Relaxed point defects in SbITe2Mg4 (I-42m)

Each is one defect in a periodic cell, named by the atoms that it adds and removes. Nearby atoms may have rearranged, and its site needn't be the most stable one. Unless it was free, the lattice is the bulk crystal's, which may come from another functional.

Mg in place of one Sb atom (I6Mg25Sb5Te12, charge +2, atomic moments summing to 0.3 μB), relaxed in r2SCAN+rVV10:
48
Lattice="3.2283 -9.6849 -6.6015 3.2283 9.6849 -6.6015 9.6849 -3.2283 6.6015" pbc="T T T"
Te 6.519 -3.192 -9.903
Te 9.768 -0.044 -9.804
Te 6.366 3.307 -9.832
Mg 4.716 -4.562 -8.261
Mg 4.718 1.65 -8.255
Mg 8.162 -1.714 -8.2
I 6.463 -6.433 -6.564
Sb 9.718 -3.251 -6.63
I 6.426 -0.028 -6.573
Mg 11.283 -1.782 -5.001
Mg 4.661 4.721 -4.962
Mg 14.733 -4.765 -4.949
Mg 8.239 -4.644 -4.868
Mg 8.201 1.7 -4.95
Mg 4.679 -1.707 -4.793
Mg 5.373 -7.514 -4.206
Te 13.012 -3.254 -3.39
Te 9.66 -0.134 -3.449
Te 6.374 3.157 -3.427
Te 9.665 -6.444 -3.265
Te 6.417 -3.258 -3.275
Te 3.225 0.099 -3.227
Te 12.83 3.316 -3.227
Te 9.755 6.419 -3.199
Mg 11.342 1.296 -1.83
Mg 7.747 4.898 -1.825
Mg 11.458 -4.925 -1.746
Mg 7.988 -1.555 -1.714
Mg 1.273 -1.051 -1.686
Mg 8.089 -8 -1.564
Mg 4.832 -4.812 -1.589
Mg 5.052 1.469 -1.641
Mg 11.316 4.887 -1.318
I 9.415 2.959 -0.263
Sb 6.395 -6.461 -0.082
Sb 12.901 0.008 -0.078
I 9.916 -9.807 -0.015
Sb 12.887 -6.351 0.048
I 9.725 -3.22 0.004
I 3.02 -3.019 -0.005
Sb 6.501 -0.101 0.027
Mg 7.917 -4.952 1.57
Mg 11.412 -7.899 1.671
Mg 4.931 -1.525 1.672
Mg 11.465 -1.442 1.675
Mg 7.819 1.354 1.87
Te 9.799 0.073 3.34
Mg 8.695 -1.923 4.864

Mg in place of one Sb atom (I6Mg25Sb5Te12, charge -2, atomic moments summing to 0.3 μB), relaxed in r2SCAN+rVV10:
48
Lattice="3.2283 -9.6849 -6.6015 3.2283 9.6849 -6.6015 9.6849 -3.2283 6.6015" pbc="T T T"
Mg 5.761 -0.993 -11.737
Te 6.487 -3.212 -9.932
Mg 8.259 -1.751 -8.369
Mg 4.668 1.722 -8.375
Mg 4.756 -4.644 -8.304
Sb 9.618 3.14 -6.689
I 6.535 -6.358 -6.596
Sb 9.721 -3.246 -6.645
I 6.405 -0.06 -6.645
I 6.443 6.413 -6.536
Mg 4.46 -8.375 -5.009
Mg 11.28 -1.808 -4.962
Mg 8.157 1.647 -4.965
Mg 4.631 4.692 -4.968
Mg 8.191 -4.673 -4.93
Mg 4.601 -1.687 -4.806
Te 13.076 -3.31 -3.464
Te 9.635 -0.145 -3.386
Te 6.35 3.105 -3.399
Te 6.5 -9.629 -3.302
Te 3.195 -6.412 -3.299
Te 9.699 -6.394 -3.301
Te 6.413 -3.225 -3.302
Te 12.792 3.214 -3.273
Te 9.673 6.355 -3.282
Te 3.056 -0.069 -3.13
Mg 11.528 -4.908 -1.774
Mg 11.342 1.361 -1.778
Mg 7.813 4.871 -1.825
Mg 8.033 -7.986 -1.689
Mg 4.896 -4.943 -1.682
Mg 7.924 -1.538 -1.666
Mg 4.885 1.444 -1.682
Mg 11.663 5.247 -1.486
Mg 12.445 -11.313 -0.968
Mg 1.409 -0.586 -0.654
I 9.542 3.105 -0.219
I 9.726 -9.685 0.023
Sb 12.889 -6.428 0.022
I 9.656 -3.27 0.021
Sb 12.819 -0.104 -0.023
Sb 6.414 -0.045 0.018
Mg 7.829 -5.082 1.645
Mg 11.355 -7.915 1.717
Mg 4.94 -1.546 1.749
Mg 7.899 1.502 1.687
Mg 11.381 -1.495 1.826
Te 9.656 0.108 3.318

Mg in place of one Sb atom (I6Mg25Sb5Te12, charge -4, atomic moments summing to 0.1 μB), relaxed in r2SCAN+rVV10:
48
Lattice="3.2283 -9.6849 -6.6015 3.2283 9.6849 -6.6015 9.6849 -3.2283 6.6015" pbc="T T T"
Te 6.387 -3.21 -10.004
Mg 8.196 -1.772 -8.478
Mg 4.702 -4.732 -8.398
Mg 4.653 1.74 -8.434
Sb 9.68 -3.2 -6.692
I 6.43 -0.025 -6.7
Sb 9.642 3.175 -6.672
I 6.567 -6.317 -6.631
I 12.858 0.049 -6.478
I 6.491 6.293 -6.431
Mg 15.399 -4.032 -5.209
Mg 8.242 -4.682 -4.95
Mg 8.141 1.711 -4.952
Mg 4.465 -8.429 -4.913
Mg 11.187 -1.811 -4.925
Mg 4.662 -1.715 -4.947
Mg 4.58 4.651 -4.915
Te 12.966 -3.296 -3.421
Te 9.592 -0.092 -3.368
Te 9.698 -6.445 -3.324
Te 6.429 -3.243 -3.349
Te 3.143 -0.1 -3.315
Te 6.335 3.107 -3.342
Te 12.818 3.198 -3.304
Te 6.55 -9.63 -3.242
Te 3.241 -6.369 -3.235
Te 9.714 6.369 -3.234
Mg 11.462 -4.917 -1.756
Mg 11.337 1.42 -1.773
Mg 7.851 4.895 -1.805
Mg 7.879 -1.527 -1.7
Mg 4.819 1.385 -1.693
Mg 8.053 -7.985 -1.642
Mg 4.92 -4.898 -1.643
Mg 11.921 5.345 -1.505
Mg 12.476 -11.325 -0.707
Mg 1.67 -0.48 -0.626
I 9.485 3.061 -0.189
Sb 12.814 -0.091 -0.058
Sb 12.888 -6.483 -0.045
I 9.617 -3.268 0.001
Sb 6.34 -0.108 0.002
Mg 7.887 1.413 1.648
Mg 11.415 -7.941 1.724
Mg 7.818 -5.072 1.703
Mg 4.933 -1.584 1.799
Mg 11.386 -1.475 1.801
Te 9.576 -0.012 3.307

Te in place of one Sb atom (I16Mg64Sb15Te33, charge +1), relaxed in r2SCAN+rVV10:
128
Lattice="12.9132 12.9132 0 -12.9132 12.9132 0 0 12.9132 13.2031" pbc="T T T"
Te -0.001 0.006 0.001
I -3.212 3.212 -0.001
Sb -6.457 6.463 0.003
Sb -0.002 6.476 0.001
I -3.224 9.689 0
I 3.226 9.688 0
Sb -6.438 12.919 0.002
Sb 0 12.916 0
Sb 6.442 12.916 -0.001
I -3.222 16.143 0
I 3.227 16.138 0
Sb 0.003 19.361 0
I -3.214 22.613 0.007
Mg -1.497 5.013 1.699
Mg -4.962 7.955 1.692
Mg 1.492 7.959 1.703
Mg -7.902 11.422 1.699
Mg -1.484 11.43 1.698
Mg 4.957 11.423 1.702
Mg -4.952 14.41 1.705
Mg 1.486 14.4 1.697
Mg 7.901 14.411 1.698
Mg -11.361 14.47 1.739
Mg -7.93 17.898 1.722
Mg -1.487 17.874 1.704
Mg 4.961 17.879 1.691
Mg -4.985 20.84 1.726
Mg 1.497 20.822 1.698
Mg -1.553 24.278 1.739
Te 3.218 6.458 3.304
Te 0.001 9.69 3.302
Te 6.452 9.693 3.305
Te -3.223 12.916 3.304
Te 3.228 12.916 3.301
Te 9.695 12.936 3.275
Te -6.455 16.136 3.306
Te 0.004 16.142 3.301
Te 12.888 16.127 3.274
Te 6.45 16.152 3.308
Te -3.218 19.369 3.306
Te 3.236 19.37 3.309
Te 9.676 19.379 3.309
Te 0.022 22.615 3.274
Te 6.463 22.595 3.309
Te 3.214 25.81 3.272
Mg -1.734 8.204 4.904
Mg -4.712 11.184 4.904
Mg 1.74 11.178 4.897
Mg 4.713 14.649 4.903
Mg -8.199 14.655 4.902
Mg -1.735 14.655 4.9
Mg -11.178 17.629 4.9
Mg -4.713 17.629 4.915
Mg 1.735 17.629 4.903
Mg 8.188 17.64 4.907
Mg -8.201 21.111 4.915
Mg -1.739 21.115 4.901
Mg 4.723 21.108 4.908
Mg -4.717 24.086 4.901
Mg 1.738 24.093 4.933
Mg -1.743 27.567 4.935
I -0.001 6.458 6.602
Sb 3.218 9.699 6.61
I -6.454 12.917 6.602
I 0.007 12.917 6.603
I 6.457 12.912 6.602
Sb -3.215 16.135 6.61
Sb 3.236 16.152 6.602
Sb 9.675 16.152 6.602
I -6.457 19.368 6.602
I 0.002 19.373 6.601
I 6.458 19.373 6.602
Sb -3.217 22.612 6.594
Sb 3.235 22.599 6.601
Sb 9.68 22.597 6.603
I -0.003 25.828 6.602
Sb 3.214 29.047 6.592
Mg -1.735 11.179 8.269
Mg -4.71 14.654 8.302
Mg 1.746 14.653 8.273
Mg -8.2 17.628 8.287
Mg -1.735 17.629 8.301
Mg 4.725 17.64 8.296
Mg -11.174 21.114 8.302
Mg -4.712 21.112 8.287
Mg 1.735 21.118 8.299
Mg 8.193 21.106 8.297
Mg -8.196 24.085 8.304
Mg -1.738 24.09 8.306
Mg 4.716 24.096 8.301
Mg -4.713 27.561 8.301
Mg 1.738 27.566 8.306
Mg -1.733 30.541 8.301
Te 3.218 12.933 9.931
Te -6.456 16.136 9.896
Te 0.026 16.132 9.927
Te 6.464 16.153 9.896
Te -3.216 19.373 9.897
Te 3.239 19.382 9.894
Te 9.68 19.368 9.896
Te -6.449 22.608 9.899
Te 0.002 22.604 9.902
Te 6.456 22.595 9.895
Te 12.893 22.615 9.93
Te -3.225 25.831 9.903
Te 3.226 25.827 9.902
Te 9.704 25.808 9.93
Te -0.001 29.056 9.903
Te 3.22 32.283 9.897
Mg -1.55 14.472 11.464
Mg -4.985 17.902 11.48
Mg 1.495 17.931 11.504
Mg -7.93 20.846 11.479
Mg -1.492 20.874 11.499
Mg 4.965 20.87 11.511
Mg -11.363 24.278 11.466
Mg -4.954 24.338 11.502
Mg 1.485 24.344 11.507
Mg 7.908 24.335 11.506
Mg -7.9 27.324 11.506
Mg -1.484 27.314 11.507
Mg 4.957 27.32 11.499
Mg -4.96 30.793 11.513
Mg 1.492 30.786 11.501
Mg -1.494 33.733 11.507
I 3.212 16.127 13.201
Sb 6.455 19.372 13.2
I -9.7 22.616 13.2

Te in place of one I atom (I15Mg64Sb16Te33, charge -1), relaxed in r2SCAN+rVV10:
128
Lattice="12.9132 12.9132 0 -12.9132 12.9132 0 0 12.9132 13.2031" pbc="T T T"
Sb -0.009 6.45 0.004
Sb 6.455 6.458 0.001
Sb -6.459 12.905 0
Sb 6.451 12.922 0
I -9.697 16.133 0.008
I 9.684 16.137 0.005
Sb 0.004 19.367 0
Sb 6.453 19.37 0.001
I -3.225 22.606 0.009
I 3.218 22.596 0.008
Sb -0.011 25.826 0.024
Mg -1.475 4.952 1.719
Mg -4.963 7.947 1.693
Mg 1.49 7.937 1.695
Mg -7.961 11.438 1.713
Mg -1.482 11.429 1.685
Mg 4.971 11.42 1.694
Mg -11.438 14.399 1.749
Mg -4.975 14.403 1.694
Mg 1.481 14.392 1.686
Mg 7.952 14.388 1.714
Mg -7.949 17.879 1.703
Mg -1.495 17.886 1.696
Mg 4.959 17.876 1.693
Mg -4.968 20.86 1.704
Mg 1.467 20.868 1.716
Mg -1.491 24.344 1.754
Te -3.229 6.464 3.295
Te -6.447 9.686 3.289
Te -0.001 9.684 3.3
Te 6.458 9.691 3.308
Te -3.228 12.911 3.299
Te 3.228 12.914 3.301
Te 9.681 12.936 3.321
Te -6.461 16.136 3.306
Te 0 16.139 3.299
Te 6.445 16.143 3.293
Te 12.886 16.136 3.325
Te -9.691 19.366 3.309
Te -3.227 19.373 3.309
Te 3.225 19.363 3.293
Te 0.015 22.601 3.319
Te 3.22 25.806 3.314
Mg -1.737 8.189 4.909
Mg -4.727 11.179 4.907
Mg 1.742 11.171 4.901
Mg 4.724 14.65 4.91
Mg -8.246 14.662 4.903
Mg -1.744 14.656 4.902
Mg -11.167 17.586 4.909
Mg -4.723 17.632 4.901
Mg 1.734 17.638 4.907
Mg 8.198 17.627 4.899
Mg -8.195 21.107 4.903
Mg 4.714 21.114 4.894
Mg -1.755 21.153 4.912
Mg -4.679 24.08 4.911
Mg 1.622 24.201 5.03
Mg -1.633 27.449 5.043
Sb -3.231 9.687 6.6
Sb 3.227 9.687 6.605
I -0.001 12.911 6.602
Sb -3.23 16.143 6.603
Sb 3.226 16.143 6.601
Sb 9.682 16.147 6.571
I -6.462 19.363 6.609
I -0.003 19.379 6.602
I 6.454 19.37 6.596
Sb -3.238 22.597 6.644
Sb 3.232 22.602 6.56
I -6.446 25.829 6.606
Te -0.008 25.817 6.602
I 6.442 25.829 6.598
Sb 3.228 29.055 6.642
I -0.001 32.271 6.603
Mg -1.628 24.192 8.174
Mg 1.622 27.445 8.164
Mg -1.745 11.171 8.303
Mg -4.726 14.649 8.294
Mg 1.742 14.656 8.304
Mg -8.202 17.625 8.311
Mg -1.738 17.637 8.297
Mg 4.721 17.631 8.303
Mg -11.179 21.103 8.299
Mg -4.72 21.108 8.311
Mg 8.194 21.106 8.303
Mg 1.753 21.152 8.29
Mg -8.19 24.091 8.3
Mg 4.676 24.081 8.294
Mg -4.671 27.573 8.302
Mg -1.745 30.502 8.301
Te -3.231 12.915 9.903
Te 3.223 12.912 9.909
Te -0.003 16.141 9.905
Te -3.232 19.358 9.915
Te 3.225 19.373 9.895
Te -6.469 22.596 9.917
Te -0.021 22.593 9.885
Te 6.453 22.603 9.896
Te 12.91 22.6 9.907
Te -3.223 25.802 9.887
Te 3.223 25.846 9.885
Te -6.453 29.049 9.898
Te 0.022 29.048 9.885
Te 6.464 29.052 9.912
Te -3.224 32.28 9.899
Te 3.224 32.29 9.914
Mg -1.486 14.395 11.517
Mg -4.967 17.873 11.514
Mg 1.492 17.888 11.508
Mg -7.956 20.863 11.515
Mg -1.474 20.864 11.491
Mg 4.965 20.861 11.5
Mg -11.437 24.347 11.523
Mg 1.482 24.338 11.451
Mg 7.937 24.336 11.51
Mg -4.956 24.352 11.492
Mg -7.941 27.319 11.51
Mg -1.482 27.306 11.456
Mg 4.951 27.3 11.488
Mg -4.967 30.792 11.503
Mg 1.471 30.779 11.491
Mg -1.494 33.767 11.512
I -3.226 22.592 13.199
I 3.218 22.601 13.196
Sb 0.003 25.821 13.182
I -3.22 29.043 13.196
I 3.225 29.05 13.201
